Relaxed structures from a DFT study of these cases:
- an N vacancy with added 2 H near the interface of SiO2 on GaN(1-100)
- an N vacancy near the interface of SiO2 on GaN(1-100)

They can include metastable forms and reference structures, such as a clean host or a free molecule. Learned potentials proposed many of the starting structures, and made any amorphous part.

A periodic cell (Ga80H6N79O70Si35, charge +2, net moment 1 μB), relaxed in r2SCAN:
270
Lattice="12.7344 0 0 0 10.3688 0 -0.7418 0.9081 25.2844" pbc="T T T"
N 10.843 4.727 0.504
Ga 1.362 2.807 0.637
Ga 10.861 2.753 0.613
N 1.349 4.762 0.65
N 4.541 4.853 0.61
Ga 10.894 7.958 0.637
Ga 1.357 8.054 0.605
N 10.813 9.911 0.637
N 1.428 10.039 0.571
N 7.676 4.636 0.718
Ga 7.701 8.029 0.662
Ga 4.557 2.897 0.765
Ga 4.512 8.074 0.761
N 4.587 10.028 0.793
Ga 7.693 2.715 0.921
N 7.661 9.991 0.881
Ga 12.486 0.256 1.464
Ga 12.451 5.446 1.48
N 12.481 2.204 1.557
N 2.941 2.25 1.645
Ga 6.124 5.447 1.641
Ga 9.285 5.39 1.575
Ga 2.93 5.494 1.56
N 9.297 7.334 1.609
N 2.892 7.434 1.65
N 12.51 7.397 1.578
Ga 9.301 0.23 1.701
Ga 2.951 0.3 1.651
N 9.356 2.172 1.725
N 6.119 7.387 1.653
Ga 6.11 0.283 1.8
N 6.071 2.222 1.807
Ga 12.472 2.845 3.388
N 2.929 4.83 3.41
N 9.291 4.795 3.436
N 12.465 4.807 3.353
Ga 9.292 8 3.43
Ga 12.486 8.035 3.396
N 12.483 9.997 3.352
Ga 9.319 2.845 3.506
Ga 2.925 2.876 3.46
N 6.104 4.822 3.484
Ga 2.907 8.048 3.463
Ga 6.112 8.025 3.478
N 2.926 10.005 3.467
N 9.299 9.953 3.508
Ga 6.102 2.874 3.574
N 6.103 9.971 3.579
Ga 1.312 0.277 4.324
Ga 10.913 0.254 4.335
Ga 10.898 5.446 4.32
Ga 1.316 5.456 4.306
N 10.899 7.393 4.343
Ga 4.498 0.275 4.413
Ga 7.716 0.255 4.418
N 1.319 2.23 4.354
N 4.491 2.227 4.433
N 7.721 2.212 4.435
N 10.918 2.207 4.388
Ga 7.71 5.45 4.376
Ga 4.5 5.468 4.37
N 1.319 7.405 4.374
N 4.502 7.411 4.395
N 7.706 7.392 4.397
Ga 1.323 2.869 6.176
Ga 4.507 2.874 6.236
Ga 7.708 2.863 6.242
Ga 10.887 2.862 6.197
N 1.326 4.822 6.173
N 4.51 4.825 6.224
N 7.697 4.816 6.23
N 10.879 4.814 6.184
Ga 7.688 8.044 6.216
Ga 10.872 8.046 6.155
Ga 1.333 8.053 6.186
Ga 4.507 8.051 6.218
N 1.323 10.007 6.178
N 4.504 9.999 6.24
N 10.886 9.997 6.187
N 7.697 9.993 6.251
Ga 2.908 0.281 7.102
Ga 6.097 0.272 7.13
Ga 9.3 0.275 7.107
Ga 12.471 0.28 7.08
N 2.906 2.233 7.124
N 12.473 2.231 7.119
Ga 2.909 5.472 7.104
Ga 6.102 5.463 7.13
Ga 9.298 5.46 7.11
Ga 12.47 5.457 7.079
N 2.917 7.42 7.149
N 9.293 7.408 7.114
N 12.462 7.403 7.082
N 6.109 2.229 7.157
N 9.302 2.229 7.159
N 6.092 7.411 7.169
Ga 2.927 2.883 8.928
Ga 12.457 2.885 8.922
Ga 9.275 8.069 8.923
Ga 12.428 8.057 8.866
N 2.918 10.021 8.944
N 12.461 10.009 8.925
Ga 6.111 2.875 8.969
Ga 9.28 2.874 8.977
N 2.913 4.835 8.963
N 6.102 4.831 8.998
N 9.291 4.825 8.981
N 12.467 4.834 8.953
Ga 2.923 8.079 8.975
Ga 6.08 8.056 8.994
N 6.089 10.002 8.97
N 9.278 10.02 8.954
N 1.318 2.253 9.823
Ga 1.321 5.498 9.843
Ga 10.889 5.475 9.849
N 1.315 7.431 9.824
Ga 1.326 10.67 9.813
Ga 7.676 10.666 9.848
Ga 10.881 10.666 9.828
N 4.518 2.223 9.867
N 7.689 2.257 9.948
N 10.882 2.253 9.895
Ga 4.494 5.476 9.883
Ga 7.7 5.461 9.875
N 7.705 7.407 9.881
N 10.847 7.414 9.85
Ga 4.498 10.629 9.878
N 4.476 7.424 9.995
Ga 0.716 8.195 11.475
Ga 1.353 2.897 11.6
N 1.32 10.01 11.628
Ga 4.527 2.857 11.663
Ga 10.877 2.852 11.715
N 4.514 4.827 11.716
N 1.34 4.909 11.715
Ga 7.746 8.102 11.657
Ga 11.004 8.119 11.682
N 4.491 9.983 11.715
N 7.659 10.029 11.669
N 10.858 10.066 11.663
Ga 7.669 2.872 11.794
N 7.754 4.835 11.794
N 10.891 4.816 11.774
Ga 4.569 8.065 11.84
N 2.912 2.218 12.504
Ga 9.336 5.612 12.517
Ga 9.264 10.658 12.545
N -0.217 2.241 12.58
N 9.292 2.221 12.632
N 6.226 7.368 12.642
Ga 2.881 10.573 12.649
N 6.069 2.183 12.748
Ga -0.239 5.294 12.708
Ga 2.959 5.397 12.71
Ga 6.11 5.422 12.666
N 9.391 7.524 12.696
Ga -0.267 10.559 12.676
Ga 6.079 10.582 12.676
N 3.262 7.288 13.347
H 2.363 7.778 13.307
H 9.322 2.458 13.625
O 12.125 6.692 13.788
H 2.789 10.155 14.113
Si 2.863 2.778 14.154
O 2.646 4.376 14.196
O 5.95 4.459 14.201
O 6.034 9.565 14.2
O 9.153 9.907 14.173
Si 0.045 2.517 14.254
Si 6.358 8.003 14.291
Si 9.207 8.331 14.323
Si 5.755 2.88 14.361
O 0.04 4.197 14.386
H 0.934 4.501 14.697
O 1.517 2.095 14.772
O 4.262 2.381 14.817
O 7.831 7.671 14.873
O 11.585 1.882 15.106
O 5.327 7.045 15.098
Si 3.754 7.401 15.109
O 10.221 5.381 15.154
Si 11.321 6.637 15.183
O 10.427 7.969 15.294
O 6.66 2.247 15.504
O 3.736 8.88 15.775
O 2.84 6.402 15.986
O 8.213 4.079 16.35
O -0.405 6.593 16.405
Si 9.68 4.682 16.569
Si 11.478 2.118 16.722
Si 7.439 2.727 16.831
O 10.643 3.463 16.927
O 8.372 1.451 17.084
O 0.228 2.417 17.258
Si 3.916 9.131 17.388
O 10.827 0.858 17.475
O 0.471 8.907 17.515
Si 2.816 6.354 17.643
O 9.752 5.764 17.728
O 2.764 10.218 17.719
Si 0.035 7.362 17.769
O 3.687 7.655 18.046
O 5.308 9.617 18.05
Si 9.378 0.954 18.228
O 6.609 3.063 18.163
O 3.465 4.994 18.189
O 1.31 6.463 18.212
Si 1.408 9.807 18.507
O 11.532 7.368 18.786
O 8.94 9.912 18.808
Si 0.526 2.308 18.859
O 0.736 0.739 19.147
Si 10.187 6.523 19.091
O 1.792 3.199 19.168
O 4.338 2.779 19.322
O 9.45 2.122 19.352
Si 3.201 3.904 19.373
Si 5.913 2.551 19.543
O 8.918 7.422 19.469
O 11.993 2.86 19.679
O 1.823 8.819 19.687
Si 5.631 9.844 19.656
O 6.166 0.989 19.798
Si 8.501 8.886 19.982
O 6.886 8.935 20.157
O 10.57 5.53 20.292
Si 10.673 2.284 20.42
O 4.262 9.605 20.517
O 3.192 4.6 20.817
O 11.025 0.796 20.888
O 6.466 3.321 20.851
O 3.431 7.193 20.902
Si 2.929 8.707 20.853
O 5.548 5.739 21.201
O 8.25 5.159 21.324
O 9.364 9.186 21.323
Si 3.951 5.825 21.524
O 10.188 3.304 21.565
Si 6.73 4.708 21.632
Si 9.83 4.884 21.574
O 12.024 8.893 21.834
Si 10.736 9.892 21.839
O 2.053 9.062 22.146
Si 0.578 9.223 22.804
O 10.388 5.546 22.956
O 3.522 5.764 23.092
O 0.325 10.821 23.079
O 6.629 4.68 23.248
O 10.558 10.503 23.315
O 2.609 0.903 23.807
O 8.196 11.048 23.801
O 8.26 6.598 23.949
O 5.407 11.085 23.856
O 5.616 6.87 24.139
Si 1.068 1.279 24.223
Si 9.854 6.442 24.199
O 0.543 8.383 24.175
Si 9.715 1.073 24.281
O 0.735 2.839 24.327
Si 6.872 5.889 24.281
Si 4.022 6.636 24.348
O 10.031 2.643 24.377
O 10.418 7.919 24.37
H 7.041 8.752 24.439
Si 6.84 1.172 24.52
Si 4.008 1.319 24.466
O 4.056 2.914 24.511
O 3.435 8.107 24.484
O 6.947 2.741 24.655
H 0.625 6.033 24.975

A periodic cell (Ga80H6N79O70Si35, charge +2, net moment 1 μB), relaxed in r2SCAN:
270
Lattice="12.7344 0 0 0 10.3688 0 -0.7418 0.9081 25.2844" pbc="T T T"
N 10.841 4.728 0.518
Ga 1.364 2.807 0.634
Ga 10.862 2.752 0.616
N 1.35 4.762 0.647
N 4.542 4.853 0.609
Ga 10.897 7.956 0.637
Ga 1.36 8.054 0.606
N 10.815 9.911 0.635
N 1.43 10.038 0.569
N 7.676 4.638 0.719
Ga 7.703 8.03 0.661
Ga 4.559 2.897 0.763
Ga 4.513 8.075 0.759
N 4.589 10.028 0.79
Ga 7.695 2.716 0.919
N 7.664 9.992 0.879
Ga 12.489 0.256 1.464
Ga 12.454 5.447 1.484
N 12.483 2.204 1.555
N 2.943 2.251 1.642
Ga 6.124 5.448 1.641
Ga 9.284 5.392 1.582
Ga 2.931 5.495 1.558
N 9.299 7.336 1.608
N 2.895 7.434 1.648
N 6.121 7.389 1.649
N 12.512 7.397 1.577
Ga 9.303 0.231 1.701
Ga 2.954 0.301 1.65
N 9.357 2.173 1.724
Ga 6.112 0.284 1.798
N 6.073 2.223 1.804
Ga 12.476 2.846 3.387
N 2.933 4.831 3.406
N 9.294 4.796 3.437
N 12.469 4.807 3.352
Ga 9.296 8.002 3.43
Ga 12.49 8.037 3.396
N 12.488 9.998 3.351
Ga 9.322 2.846 3.506
Ga 2.929 2.877 3.457
N 6.106 4.823 3.481
Ga 6.115 8.027 3.476
Ga 2.911 8.05 3.462
N 2.931 10.006 3.465
N 9.302 9.955 3.507
Ga 6.105 2.876 3.572
N 6.107 9.973 3.577
Ga 1.318 0.279 4.324
Ga 10.918 0.256 4.335
Ga 10.902 5.447 4.319
Ga 1.321 5.457 4.304
N 10.903 7.394 4.34
Ga 4.503 0.278 4.413
Ga 7.719 0.257 4.418
N 1.324 2.231 4.35
N 4.495 2.229 4.43
N 7.724 2.213 4.432
N 10.921 2.208 4.385
Ga 4.502 5.47 4.367
Ga 7.712 5.452 4.374
N 1.323 7.407 4.371
N 4.506 7.413 4.392
N 7.709 7.394 4.393
Ga 1.329 2.871 6.173
Ga 4.512 2.876 6.234
Ga 7.712 2.865 6.24
Ga 10.892 2.863 6.195
N 1.333 4.824 6.167
N 4.513 4.827 6.218
N 7.702 4.818 6.223
N 10.885 4.816 6.178
Ga 7.694 8.048 6.213
Ga 10.879 8.048 6.153
Ga 1.339 8.056 6.184
Ga 4.512 8.055 6.215
N 1.331 10.01 6.176
N 4.512 10.002 6.24
N 10.893 9.999 6.186
N 7.702 9.995 6.25
Ga 2.916 0.285 7.103
Ga 6.103 0.275 7.133
Ga 9.306 0.278 7.106
Ga 12.479 0.282 7.08
N 2.912 2.236 7.122
N 12.479 2.232 7.113
Ga 2.913 5.475 7.102
Ga 6.107 5.465 7.12
Ga 9.303 5.462 7.102
Ga 12.478 5.459 7.074
N 2.924 7.423 7.144
N 9.298 7.41 7.109
N 12.468 7.406 7.078
N 6.114 2.231 7.155
N 9.306 2.231 7.154
N 6.098 7.415 7.165
Ga 2.933 2.888 8.927
Ga 12.466 2.886 8.918
N -0.259 4.835 8.939
Ga 9.286 8.072 8.917
Ga 12.439 8.059 8.863
N -0.261 10.011 8.923
N 2.93 10.025 8.943
Ga 6.115 2.876 8.969
Ga 9.288 2.877 8.974
N 2.917 4.841 8.957
N 6.106 4.833 8.983
N 9.296 4.827 8.968
Ga 2.93 8.084 8.971
Ga 6.083 8.062 8.988
N 6.099 10.007 8.978
N 9.285 10.022 8.953
N 1.327 2.258 9.818
Ga 1.322 5.499 9.847
Ga 10.902 5.475 9.836
N 1.325 7.434 9.818
N 10.855 7.416 9.843
Ga 1.338 10.676 9.816
Ga 10.893 10.67 9.824
N 4.523 2.228 9.868
N 7.696 2.259 9.948
N 10.888 2.254 9.885
Ga 4.502 5.482 9.87
Ga 7.702 5.459 9.855
N 7.714 7.409 9.873
Ga 4.504 10.637 9.886
Ga 7.689 10.67 9.852
N 4.486 7.433 9.993
Ga 0.74 8.206 11.47
Ga 1.355 2.898 11.603
Ga 7.738 8.107 11.637
N 1.345 10.015 11.629
Ga 4.52 2.871 11.664
Ga 10.904 2.856 11.709
N 4.526 4.842 11.694
N 10.907 4.823 11.735
N 1.337 4.915 11.708
Ga 11.044 8.123 11.667
N 4.5 9.993 11.728
N 7.681 10.033 11.688
N 10.872 10.065 11.657
Ga 7.672 2.871 11.794
N 7.748 4.835 11.772
Ga 4.569 8.074 11.84
Ga 9.347 5.589 12.444
N 2.914 2.237 12.511
Ga 9.294 10.669 12.54
N -0.205 2.22 12.567
N 9.303 2.227 12.632
N 6.238 7.371 12.641
N 6.07 2.189 12.749
Ga 2.956 5.418 12.681
Ga 6.109 5.418 12.655
N 9.409 7.502 12.685
Ga -0.243 10.58 12.681
Ga 2.887 10.608 12.666
Ga 6.083 10.594 12.68
Ga -0.224 5.234 12.771
N 3.279 7.313 13.34
H 2.393 7.827 13.302
H 9.342 2.475 13.622
O 12.046 6.733 13.753
H 2.781 10.181 14.128
Si -0.005 2.658 14.246
Si 2.851 2.852 14.159
O 2.776 4.442 14.17
O 5.986 4.461 14.196
Si 9.179 8.297 14.239
O 6.094 9.569 14.209
O 9.285 9.87 14.182
O -0.277 4.234 14.328
Si 6.365 7.999 14.284
Si 5.739 2.888 14.362
O 1.48 2.227 14.758
O 4.249 2.387 14.814
O 7.851 7.662 14.876
O 11.636 1.788 15.077
O 5.345 7.043 15.098
Si 3.766 7.393 15.102
O 10.128 5.453 15.23
Si 11.402 6.473 15.182
O 10.443 7.952 15.345
O 6.644 2.252 15.51
H 10.888 8.763 15.654
O 3.759 8.873 15.775
O 2.864 6.404 15.998
O 8.168 4.088 16.424
O -0.386 6.614 16.423
Si 9.648 4.65 16.617
Si 11.473 2.066 16.667
O 10.61 3.403 16.837
Si 7.398 2.714 16.853
O 8.332 1.435 17.098
O 0.19 2.386 17.267
O 10.79 0.803 17.411
Si 3.926 9.122 17.386
O 0.457 8.896 17.528
Si 2.854 6.337 17.645
O 2.762 10.2 17.713
O 9.797 5.681 17.811
Si 0.074 7.339 17.813
O 3.708 7.649 18.057
O 5.312 9.621 18.054
Si 9.368 0.941 18.214
O 6.564 3.033 18.184
O 3.502 4.982 18.206
O 1.346 6.443 18.226
Si 1.412 9.804 18.512
O 11.556 7.336 18.808
O 8.945 9.898 18.808
Si 0.516 2.303 18.855
O 1.78 3.207 19.135
Si 10.213 6.494 19.144
O 0.741 0.735 19.153
O 9.475 2.118 19.322
O 4.312 2.743 19.366
Si 3.195 3.89 19.38
O 8.943 7.411 19.467
Si 5.89 2.525 19.574
O 11.999 2.857 19.701
O 1.819 8.804 19.684
Si 5.632 9.824 19.663
O 6.165 0.966 19.834
Si 8.506 8.87 19.985
O 6.89 8.908 20.148
Si 10.675 2.27 20.419
O 10.598 5.538 20.366
O 4.262 9.578 20.518
O 3.172 4.585 20.826
O 11.015 0.777 20.876
O 6.46 3.303 20.87
O 3.414 7.171 20.901
Si 2.924 8.688 20.854
O 5.537 5.719 21.199
O 8.248 5.142 21.327
O 9.361 9.171 21.328
Si 3.94 5.807 21.528
O 10.168 3.277 21.566
Si 6.724 4.697 21.64
Si 9.823 4.859 21.609
O 12.023 8.886 21.836
Si 10.733 9.883 21.843
O 2.049 9.056 22.142
Si 0.577 9.22 22.806
O 10.376 5.504 22.997
O 3.519 5.756 23.097
O 0.326 10.818 23.076
O 6.628 4.683 23.254
O 10.558 10.505 23.312
O 2.611 0.902 23.803
O 8.198 11.048 23.798
O 5.409 11.087 23.853
O 8.259 6.602 23.951
O 5.614 6.872 24.134
Si 1.07 1.277 24.221
Si 9.851 6.436 24.216
O 0.544 8.381 24.176
Si 9.716 1.074 24.282
O 0.735 2.837 24.323
Si 6.871 5.894 24.285
Si 4.022 6.635 24.348
O 10.032 2.643 24.378
O 10.421 7.912 24.37
H 7.043 8.754 24.438
Si 6.842 1.172 24.519
Si 4.01 1.319 24.463
O 4.057 2.915 24.507
O 3.433 8.107 24.48
O 6.95 2.742 24.652
H 0.625 6.035 24.974

A periodic cell (Ga80H6N79O70Si35, charge +2, net moment 1 μB), relaxed in r2SCAN:
270
Lattice="12.7344 0 0 0 10.3688 0 -0.7418 0.9081 25.2844" pbc="T T T"
N 10.844 4.712 0.544
Ga 10.859 2.732 0.627
N 4.542 4.82 0.587
Ga 1.355 8.043 0.604
N 10.809 9.896 0.648
N 1.42 10.03 0.575
Ga 1.359 2.794 0.659
N 7.683 4.612 0.712
N 1.344 4.748 0.657
Ga 10.896 7.943 0.663
Ga 4.512 8.037 0.742
Ga 7.702 8.004 0.675
Ga 4.556 2.868 0.773
N 4.584 9.998 0.793
Ga 7.69 2.691 0.934
N 7.659 9.966 0.888
Ga 12.483 0.241 1.485
Ga 12.456 5.433 1.508
N 12.477 2.188 1.568
Ga 6.122 5.42 1.634
Ga 9.281 5.372 1.6
Ga 2.934 5.474 1.553
N 9.299 7.317 1.624
N 2.894 7.415 1.637
N 6.115 7.36 1.649
N 12.516 7.385 1.589
Ga 9.296 0.21 1.718
Ga 2.95 0.278 1.661
N 2.94 2.229 1.652
N 9.353 2.151 1.732
Ga 6.105 0.257 1.809
N 6.068 2.196 1.814
Ga 12.47 2.829 3.404
N 2.929 4.814 3.401
N 9.292 4.776 3.448
N 12.466 4.79 3.366
Ga 12.489 8.021 3.415
N 12.482 9.981 3.363
Ga 9.318 2.825 3.519
Ga 2.924 2.858 3.469
N 6.103 4.802 3.476
Ga 2.907 8.028 3.463
Ga 6.112 8.003 3.484
Ga 9.297 7.983 3.454
N 9.299 9.936 3.52
N 2.923 9.985 3.471
Ga 6.1 2.854 3.582
N 6.103 9.949 3.586
Ga 1.313 0.26 4.339
Ga 1.321 5.44 4.316
Ga 10.899 5.431 4.337
Ga 7.715 0.236 4.433
Ga 10.913 0.237 4.357
Ga 4.496 0.256 4.424
N 1.319 2.214 4.359
N 4.489 2.208 4.436
N 7.719 2.193 4.439
N 10.916 2.19 4.398
Ga 4.498 5.45 4.368
Ga 7.707 5.432 4.381
N 1.322 7.39 4.381
N 4.501 7.393 4.393
N 7.707 7.375 4.405
N 10.906 7.379 4.366
Ga 10.889 2.846 6.212
Ga 1.32 2.853 6.186
Ga 4.502 2.858 6.242
N 1.325 4.807 6.172
N 4.505 4.809 6.214
N 7.698 4.8 6.226
N 10.882 4.8 6.19
Ga 1.33 8.038 6.203
Ga 4.505 8.036 6.222
Ga 7.697 8.029 6.232
Ga 10.889 8.03 6.193
N 1.321 9.992 6.187
N 4.502 9.984 6.247
N 10.89 9.981 6.204
Ga 7.707 2.847 6.25
N 7.7 9.977 6.263
Ga 2.905 0.267 7.117
Ga 6.096 0.257 7.141
Ga 9.303 0.257 7.127
Ga 12.475 0.26 7.108
N 2.903 2.219 7.127
N 12.472 2.213 7.128
Ga 6.097 5.449 7.117
Ga 9.298 5.446 7.111
Ga 12.475 5.449 7.09
Ga 2.905 5.457 7.108
N 2.917 7.406 7.149
N 9.301 7.395 7.137
N 12.475 7.396 7.132
N 6.106 2.213 7.155
N 9.301 2.212 7.165
N 6.094 7.398 7.165
Ga 2.916 2.873 8.935
Ga 12.46 2.867 8.936
N -0.264 4.819 8.947
N 12.468 9.995 8.948
Ga 6.102 2.859 8.969
Ga 9.282 2.858 8.986
N 2.904 4.825 8.958
N 6.09 4.815 8.97
N 9.289 4.811 8.972
Ga -0.256 8.044 8.95
Ga 6.074 8.049 8.991
Ga 2.918 8.066 8.98
Ga 9.303 8.053 8.958
N 2.913 10.009 8.952
N 6.089 9.994 8.982
N 9.283 10.002 8.975
N 1.316 2.236 9.832
Ga 7.68 5.444 9.838
Ga 10.898 5.462 9.836
N 4.51 2.218 9.865
N 7.685 2.239 9.945
N 10.879 2.23 9.902
Ga 1.316 5.498 9.856
Ga 4.49 5.477 9.864
N 1.349 7.431 9.904
N 7.707 7.393 9.879
N 10.874 7.401 9.902
Ga 1.326 10.648 9.852
Ga 4.489 10.626 9.889
Ga 10.89 10.642 9.856
Ga 7.678 10.651 9.861
N 4.482 7.425 9.973
Ga 1.337 2.892 11.61
Ga 7.683 8.09 11.643
Ga 10.878 2.828 11.726
Ga 4.497 2.88 11.654
N 4.494 4.84 11.686
N 7.704 4.816 11.743
N 10.864 4.795 11.732
N 1.3 4.886 11.703
Ga 1.005 8.131 11.726
Ga 11.164 8.105 11.725
N 1.345 10.04 11.67
N 4.471 9.997 11.722
N 7.657 10.016 11.697
N 10.874 10.041 11.697
Ga 7.651 2.851 11.789
Ga 4.447 8.062 11.828
Ga 9.293 5.596 12.364
N 2.902 2.282 12.527
N -0.223 2.228 12.605
N 9.276 2.194 12.642
Ga 6.067 5.414 12.642
Ga 2.91 5.49 12.646
N 6.167 7.361 12.623
Ga 9.275 10.628 12.556
N 6.045 2.18 12.736
Ga -0.265 5.22 12.733
N 9.352 7.477 12.714
Ga -0.237 10.574 12.699
Ga 2.882 10.643 12.683
Ga 6.048 10.577 12.674
N 3.018 7.408 13.111
H 9.298 2.457 13.629
O 11.907 6.716 13.706
Si 2.863 2.93 14.157
O 2.806 4.526 14.171
O 6.062 4.454 14.198
Si 9.035 8.253 14.245
O 6.009 9.551 14.209
O 9.184 9.825 14.207
H 2.784 10.325 14.165
Si 0.003 2.705 14.264
Si 5.751 2.889 14.343
O -0.282 4.286 14.337
Si 6.211 7.966 14.266
O 1.494 2.329 14.791
O 4.252 2.458 14.829
Si 3.47 7.543 14.822
O 7.703 7.62 14.899
O 5.043 7.076 14.983
O 11.684 1.848 15.159
Si 11.372 6.581 15.171
O 10.371 7.981 15.379
O 6.649 2.179 15.463
H 10.774 8.86 15.527
O 10.291 5.519 15.619
O 3.58 8.947 15.671
O 2.429 6.637 15.821
H 0.899 6.784 15.807
O 8.461 3.787 16.216
O -0.077 6.965 16.159
Si 11.615 2.019 16.764
Si 7.471 2.613 16.764
Si 9.762 4.497 16.797
O 8.275 1.279 17.137
O 10.93 3.448 17.074
Si 3.856 9.108 17.275
O 10.799 0.78 17.399
O 0.353 2.098 17.394
Si 2.728 6.363 17.46
O 2.692 10.153 17.713
O 0.309 8.992 17.833
O 3.328 4.941 17.868
Si 0.015 7.423 17.854
O 3.674 7.587 17.872
O 5.238 9.585 17.975
O 6.687 3.157 18.061
O 9.433 5.317 18.119
Si 9.392 0.906 18.219
O 1.253 6.465 18.176
O 11.3 7.097 18.369
Si 1.469 9.789 18.695
O 9.046 9.866 18.856
Si 0.637 2.224 18.99
O 1.861 3.202 19.21
Si 3.213 4.043 19.242
Si 10.041 6.39 19.154
O 9.517 2.131 19.278
O 4.446 3.034 19.33
O 0.941 0.71 19.477
Si 6.002 2.654 19.452
O 8.851 7.404 19.457
O 6.168 1.066 19.58
Si 5.612 9.927 19.551
O 12.07 2.803 19.736
O 1.982 8.672 19.712
Si 8.481 8.878 20
O 6.863 9.021 20.094
Si 10.695 2.271 20.406
O 10.688 5.706 20.449
O 3.144 4.994 20.531
O 4.258 9.828 20.464
O 6.658 3.29 20.787
O 10.953 0.771 20.887
Si 3.051 8.815 20.929
O 3.819 7.442 21.133
O 5.619 5.634 21.151
O 8.342 5.194 21.32
O 9.345 9.121 21.352
O 10.229 3.33 21.518
Si 4.054 5.911 21.492
Si 6.837 4.67 21.613
Si 9.91 4.91 21.637
O 12.035 8.913 21.81
Si 10.709 9.868 21.855
O 2.06 9.166 22.13
Si 0.58 9.27 22.797
O 3.56 5.698 23.032
O 10.44 5.489 23.053
O 0.3 10.858 23.078
O 6.726 4.638 23.222
O 10.544 10.476 23.326
O 2.596 0.897 23.817
O 8.189 11.032 23.806
O 5.398 11.059 23.858
O 8.286 6.582 23.955
O 5.629 6.799 24.089
Si 1.058 1.286 24.238
O 0.561 8.412 24.153
Si 9.706 1.054 24.298
O 0.734 2.847 24.337
Si 6.904 5.851 24.274
Si 9.873 6.424 24.253
Si 4.034 6.577 24.315
O 10.024 2.625 24.379
O 10.438 7.903 24.393
Si 6.83 1.147 24.531
Si 4.002 1.297 24.475
O 4.055 2.892 24.512
O 3.453 8.054 24.456
H 7.03 8.713 24.451
O 6.924 2.717 24.665
H 0.61 6.007 24.979
